Relaxed point defects in In2Mg3Te4 (P-3m1)

Each is one defect in a periodic cell, named by the atoms that it adds and removes. Nearby atoms may have rearranged, and its site needn't be the most stable one. Unless it was free, the lattice is the bulk crystal's, which may come from another functional.

One Te vacancy (In16Mg24Te31), relaxed in r2SCAN+rVV10:
71
Lattice="-9.2289 0 8.0752 -13.8433 -7.9924 24.2257 4.6144 7.9924 16.1505" pbc="T T T"
Te -2.126 1.268 5.984
In -4.562 -0.005 8.065
Te 0.087 2.669 10.174
Te -6.817 -1.295 10.283
Mg -2.265 1.395 11.016
Mg -6.82 1.417 11.081
Mg -11.553 -1.375 13.088
Mg -6.799 -1.279 13.112
Te -9.172 -2.69 13.836
Te -2.26 1.401 13.82
Te -6.764 1.426 13.896
Te 0.018 5.363 14.151
In -2.466 3.831 16.023
In -8.967 -0.051 16.098
In -11.556 -3.946 16.194
Te -4.761 2.478 18.047
Te -11.465 -1.301 18.3
Te 2.307 6.727 18.358
Mg -7.03 0.924 19.028
Mg -8.885 -2.219 19.054
Mg -4.643 5.121 19.122
Mg -11.55 -1.316 21.148
Mg -9.153 2.756 21.091
Mg -2.268 6.65 21.113
Mg -13.76 -5.177 21.205
Mg -6.947 -1.23 21.153
Te -6.801 1.466 21.937
Te -9.215 -2.688 21.966
Te -4.583 5.287 21.957
Te 0.011 5.341 22.164
Te -13.788 -2.577 22.262
In -16.447 -4.1 23.997
In -11.314 -4.008 24.048
In -9.166 0.072 24.027
In -6.918 3.952 24.19
In -2.321 3.981 24.159
In -14.519 -2.126 25.686
Te -4.575 2.674 26.243
Te -13.822 -5.255 26.416
Te -18.355 -5.117 26.357
Te -11.472 -1.313 26.359
Te -9.224 2.771 26.404
Mg -11.596 1.404 27.115
Mg -9.154 -2.669 27.21
Mg -6.906 1.377 27.207
Mg -4.558 5.345 27.159
Mg -16.149 -6.577 27.327
Mg -11.514 -1.28 29.187
Mg -9.216 2.705 29.218
Mg -13.725 -5.286 29.261
Te -20.661 -6.634 30.013
Te -13.858 -2.589 30.034
Te -11.596 1.415 29.962
Te -6.854 1.406 30.043
In -22.999 -7.964 32.222
In -11.499 -3.967 32.236
In -16.072 -3.916 32.239
In -13.804 0.002 32.245
In -9.231 0.046 32.274
Te -18.392 -5.283 34.26
Te -16.043 -1.327 34.507
Te -11.539 -1.329 34.547
Te -9.185 2.784 34.528
Mg -11.503 1.382 35.316
Mg -6.838 1.396 35.263
Mg -16.071 -1.291 37.329
Mg -11.546 -1.339 37.354
Te -18.428 -2.64 38.109
Te -11.491 1.408 38.167
In -13.862 -0.029 40.473
Te -16.167 -1.34 42.525
